Relaxed point defects in Nb3AlC2 (P63/mmc)

Each is one defect in a periodic cell, named by the atoms that it adds and removes. Nearby atoms may have rearranged, and its site needn't be the most stable one. Unless it was free, the lattice is the bulk crystal's, which may come from another functional.

Mg in place of one Nb atom (Al18C36MgNb53), relaxed in r2SCAN:
108
Lattice="-4.6688 -8.0865 0 -9.3375 0 0 0 0 -19.2218" pbc="T T T"
Nb -4.669 -8.084 -19.211
Nb -9.338 -5.393 -19.211
Nb -6.223 -5.392 -19.211
Nb -3.115 -5.392 -19.211
Nb -7.78 -2.695 -19.211
Nb -1.558 -2.695 -19.211
C -12.422 -7.204 -17.917
C -9.338 -7.188 -17.892
C -6.253 -7.204 -17.917
C -10.897 -4.495 -17.887
C -7.778 -4.495 -17.887
C -4.669 -4.46 -17.917
C -9.338 -1.793 -17.887
C -6.225 -1.797 -17.892
C -3.113 -1.797 -17.892
Nb -10.906 -6.303 -16.682
Nb -7.769 -6.303 -16.682
Nb -9.338 -3.594 -16.664
Nb -6.207 -3.598 -16.682
Nb -3.131 -3.598 -16.682
Nb -7.775 -0.881 -16.682
Nb -4.669 -0.899 -16.665
Nb -1.562 -0.881 -16.682
Mg -4.669 -6.29 -16.625
Al -10.914 -8.075 -14.433
Al -7.761 -8.075 -14.433
Al -9.338 -5.401 -14.423
Al -6.226 -5.391 -14.4
Al -3.112 -5.391 -14.4
Al -7.773 -2.691 -14.423
Al -4.669 -2.718 -14.433
Al -1.565 -2.691 -14.423
Al 0 -0.001 -14.4
Nb -10.89 -6.292 -12.168
Nb -7.785 -6.292 -12.168
Nb -4.669 -6.29 -12.176
Nb -9.338 -3.594 -12.177
Nb -6.225 -3.589 -12.168
Nb -3.113 -3.589 -12.168
Nb -7.777 -0.9 -12.168
Nb -4.669 -0.899 -12.182
Nb -1.56 -0.9 -12.168
C -12.448 -7.189 -10.934
C -9.338 -7.19 -10.935
C -6.227 -7.189 -10.934
C -10.892 -4.492 -10.936
C -7.783 -4.492 -10.936
C -4.669 -4.49 -10.934
C -9.338 -1.799 -10.936
C -6.223 -1.796 -10.935
C -3.114 -1.796 -10.935
Nb -9.338 -5.391 -9.612
Nb -6.225 -5.391 -9.613
Nb -3.112 -5.391 -9.613
Nb -7.781 -2.696 -9.612
Nb -4.669 -2.694 -9.61
Nb -1.556 -2.696 -9.612
Nb -6.224 -0.001 -9.61
Nb -3.114 -0.001 -9.61
Nb 0 0 -9.613
C -10.894 -6.29 -8.285
C -7.781 -6.29 -8.285
C -4.669 -6.29 -8.284
C -9.338 -3.594 -8.286
C -6.225 -3.594 -8.285
C -3.113 -3.594 -8.285
C -7.781 -0.898 -8.285
C -4.669 -0.899 -8.283
C -1.556 -0.898 -8.285
Nb -12.45 -7.188 -7.046
Nb -9.338 -7.187 -7.045
Nb -6.225 -7.188 -7.046
Nb -10.893 -4.492 -7.044
Nb -7.782 -4.492 -7.044
Nb -4.669 -4.492 -7.046
Nb -9.338 -1.798 -7.044
Nb -6.226 -1.797 -7.045
Nb -3.112 -1.797 -7.045
Al -10.896 -8.085 -4.803
Al -7.779 -8.085 -4.803
Al -9.338 -5.387 -4.8
Al -6.226 -5.39 -4.798
Al -3.111 -5.39 -4.798
Al -10.89 -2.698 -4.8
Al -7.785 -2.698 -4.8
Al -4.669 -2.698 -4.803
Al 0 -0.001 -4.798
Nb -12.453 -7.186 -2.559
Nb -9.338 -7.187 -2.556
Nb -6.222 -7.186 -2.559
Nb -4.669 -4.496 -2.559
Nb -6.226 -1.798 -2.556
Nb -3.111 -1.798 -2.556
Nb -10.901 -4.497 -2.546
Nb -7.774 -4.497 -2.546
Nb -9.338 -1.789 -2.546
C -4.669 -0.899 -1.366
C -10.89 -6.293 -1.328
C -7.785 -6.293 -1.328
C -4.669 -6.29 -1.33
C -9.338 -3.594 -1.319
C -6.224 -3.589 -1.328
C -3.113 -3.589 -1.328
C -7.776 -0.9 -1.328
C -1.561 -0.9 -1.328
Nb -4.669 -2.676 -0.015
Nb -6.208 -0.01 -0.015
Nb -3.129 -0.01 -0.015

Mg in place of one Al atom (Al17C36MgNb54), relaxed in r2SCAN:
108
Lattice="-4.6688 -8.0865 0 -9.3375 0 0 0 0 -19.2218" pbc="T T T"
C -12.447 -7.186 -17.911
C -9.338 -7.187 -17.901
C -6.228 -7.186 -17.911
C -10.893 -4.493 -17.901
C -7.782 -4.493 -17.901
C -4.669 -4.492 -17.909
C -9.338 -1.8 -17.911
C -6.225 -1.797 -17.909
C -3.113 -1.797 -17.909
Nb -10.899 -6.292 -16.662
Nb -7.776 -6.292 -16.662
Nb -4.669 -6.27 -16.697
Nb -9.338 -3.588 -16.662
Nb -6.225 -3.594 -16.669
Nb -3.113 -3.594 -16.669
Nb -7.764 -0.908 -16.697
Nb -4.669 -0.899 -16.669
Nb -1.573 -0.908 -16.697
Al -9.338 -5.391 -14.416
Al -6.204 -5.392 -14.416
Al -3.133 -5.392 -14.416
Al -7.772 -2.677 -14.416
Al -4.669 -2.696 -14.416
Al -1.565 -2.677 -14.416
Al -6.237 -0.017 -14.416
Al -3.101 -0.017 -14.416
Mg 0 0 -14.416
Nb -10.899 -6.292 -12.17
Nb -7.776 -6.292 -12.17
Nb -9.338 -3.588 -12.17
Nb -6.225 -3.594 -12.164
Nb -3.113 -3.594 -12.164
Nb -4.669 -0.899 -12.164
Nb -4.669 -6.27 -12.136
Nb -7.764 -0.908 -12.136
Nb -1.573 -0.908 -12.136
C -12.447 -7.186 -10.922
C -9.338 -7.187 -10.931
C -6.228 -7.186 -10.922
C -10.893 -4.493 -10.931
C -7.782 -4.493 -10.931
C -4.669 -4.492 -10.924
C -9.338 -1.8 -10.922
C -6.225 -1.797 -10.924
C -3.113 -1.797 -10.924
Nb -10.893 -8.085 -9.6
Nb -7.782 -8.085 -9.6
Nb -12.448 -5.391 -9.6
Nb -9.338 -5.391 -9.612
Nb -6.227 -5.391 -9.6
Nb -10.893 -2.697 -9.6
Nb -7.782 -2.697 -9.6
Nb -4.669 -2.696 -9.608
Nb 0 0 -9.601
C -10.892 -6.289 -8.279
C -7.783 -6.289 -8.279
C -4.669 -6.289 -8.277
C -9.338 -3.596 -8.279
C -6.225 -3.594 -8.276
C -3.113 -3.594 -8.276
C -7.78 -0.899 -8.277
C -4.669 -0.899 -8.276
C -1.557 -0.899 -8.277
Nb -12.45 -7.188 -7.039
Nb -9.338 -7.187 -7.041
Nb -6.225 -7.188 -7.039
Nb -10.893 -4.493 -7.041
Nb -7.782 -4.493 -7.041
Nb -4.669 -4.492 -7.04
Nb -9.338 -1.797 -7.039
Nb -6.225 -1.797 -7.04
Nb -3.113 -1.797 -7.04
Al -10.892 -8.086 -4.805
Al -7.783 -8.086 -4.805
Al -12.448 -5.39 -4.805
Al -9.338 -5.391 -4.805
Al -6.227 -5.39 -4.805
Al -10.894 -2.698 -4.805
Al -7.781 -2.698 -4.805
Al -4.669 -2.696 -4.805
Al 0 0 -4.805
Nb -12.45 -7.188 -2.572
Nb -9.338 -7.187 -2.57
Nb -6.225 -7.188 -2.572
Nb -10.893 -4.493 -2.57
Nb -7.782 -4.493 -2.57
Nb -4.669 -4.492 -2.571
Nb -9.338 -1.797 -2.572
Nb -6.225 -1.797 -2.571
Nb -3.113 -1.797 -2.571
C -10.892 -6.289 -1.332
C -7.783 -6.289 -1.332
C -4.669 -6.289 -1.334
C -9.338 -3.596 -1.332
C -6.225 -3.594 -1.335
C -3.113 -3.594 -1.335
C -7.78 -0.899 -1.334
C -4.669 -0.899 -1.335
C -1.557 -0.899 -1.334
Nb -10.893 -8.085 -0.011
Nb -7.782 -8.085 -0.011
Nb -12.448 -5.391 -0.011
Nb -9.338 -5.391 0.001
Nb -6.227 -5.391 -0.011
Nb -10.893 -2.697 -0.011
Nb -7.782 -2.697 -0.011
Nb -4.669 -2.696 -0.003
Nb 0 0 -0.01

Mg in place of one C atom (Al18C35MgNb54), relaxed in r2SCAN:
108
Lattice="-4.6688 -8.0865 0 -9.3375 0 0 0 0 -19.2218" pbc="T T T"
Nb -10.894 -8.084 -19.215
Nb -7.776 -8.084 -19.215
Nb -9.335 -5.388 -19.217
Nb -10.89 -2.695 -19.217
Nb -7.781 -2.695 -19.217
Nb -4.666 -2.697 -19.215
C -12.449 -7.186 -17.897
C -9.335 -7.186 -17.892
C -6.222 -7.186 -17.897
C -10.894 -4.493 -17.897
C -7.776 -4.493 -17.897
C -4.666 -4.492 -17.897
C -9.335 -1.793 -17.897
C -6.223 -1.796 -17.892
C -3.11 -1.796 -17.892
Nb -10.892 -6.288 -16.655
Nb -7.778 -6.288 -16.655
Nb -4.666 -6.288 -16.664
Nb -9.335 -3.593 -16.66
Nb -6.223 -3.594 -16.655
Nb -3.11 -3.594 -16.655
Nb -7.78 -0.897 -16.655
Nb -4.666 -0.897 -16.655
Nb -1.553 -0.897 -16.655
Al -4.667 -8.074 -14.425
Al -9.335 -5.381 -14.431
Al -6.213 -5.395 -14.425
Al -3.12 -5.395 -14.425
Al -10.884 -2.699 -14.431
Al -7.786 -2.698 -14.431
Al -4.666 -2.689 -14.425
Al -6.218 -0.001 -14.425
Al -3.115 -0.002 -14.425
Nb -10.886 -6.295 -12.202
Nb -7.784 -6.295 -12.202
Nb -4.666 -6.288 -12.171
Nb -9.335 -3.593 -12.18
Nb -6.219 -3.585 -12.202
Nb -3.114 -3.585 -12.202
Nb -7.77 -0.898 -12.202
Nb -4.666 -0.897 -12.183
Nb -1.563 -0.898 -12.202
C -12.435 -7.194 -10.968
C -9.335 -7.186 -10.955
C -6.236 -7.194 -10.968
C -10.886 -4.488 -10.976
C -7.785 -4.488 -10.977
C -4.667 -4.476 -10.968
C -9.335 -1.803 -10.977
C -6.224 -1.796 -10.955
C -3.109 -1.796 -10.955
Nb -12.358 -5.338 -9.729
Nb -6.313 -5.337 -9.73
Nb -9.335 -0.103 -9.73
Nb -10.897 -8.082 -9.628
Nb -7.773 -8.082 -9.628
Nb -9.335 -5.4 -9.604
Nb -7.77 -2.689 -9.605
Nb -4.666 -2.701 -9.628
Nb -1.563 -2.689 -9.604
C -10.889 -6.285 -8.299
C -7.78 -6.285 -8.299
C -9.335 -3.593 -8.275
C -6.226 -3.593 -8.3
C -3.106 -3.593 -8.299
C -7.781 -0.9 -8.3
C -4.666 -0.897 -8.309
C -1.552 -0.9 -8.299
Mg -4.669 -6.289 -8.011
Nb -9.335 -7.204 -7.051
Nb -10.897 -4.495 -7.065
Nb -7.772 -4.495 -7.065
Nb -9.335 -1.788 -7.065
Nb -6.207 -1.787 -7.051
Nb -3.125 -1.787 -7.051
Nb -12.189 -7.335 -6.888
Nb -6.483 -7.337 -6.886
Nb -4.666 -4.193 -6.888
Al -12.431 -5.38 -4.801
Al -9.336 -5.411 -4.805
Al -6.24 -5.38 -4.801
Al -7.76 -2.683 -4.805
Al -1.573 -2.684 -4.805
Al -9.335 -0.018 -4.801
Al -4.667 -2.589 -4.742
Al -6.132 -0.051 -4.742
Al -3.201 -0.051 -4.742
Nb -12.444 -7.189 -2.577
Nb -6.227 -7.189 -2.577
Nb -10.887 -4.489 -2.55
Nb -7.783 -4.489 -2.55
Nb -4.666 -4.487 -2.577
Nb -9.335 -1.801 -2.55
Nb -9.335 -7.183 -2.53
Nb -6.226 -1.798 -2.531
Nb -3.107 -1.798 -2.53
C -10.897 -6.286 -1.317
C -7.773 -6.286 -1.317
C -4.666 -6.288 -1.336
C -9.335 -3.593 -1.311
C -6.222 -3.599 -1.317
C -3.111 -3.599 -1.317
C -7.784 -0.893 -1.317
C -4.666 -0.897 -1.304
C -1.549 -0.893 -1.317
Nb -4.666 -8.084 -0.004
Nb -6.221 -5.39 -0.004
Nb -3.111 -5.39 -0.004
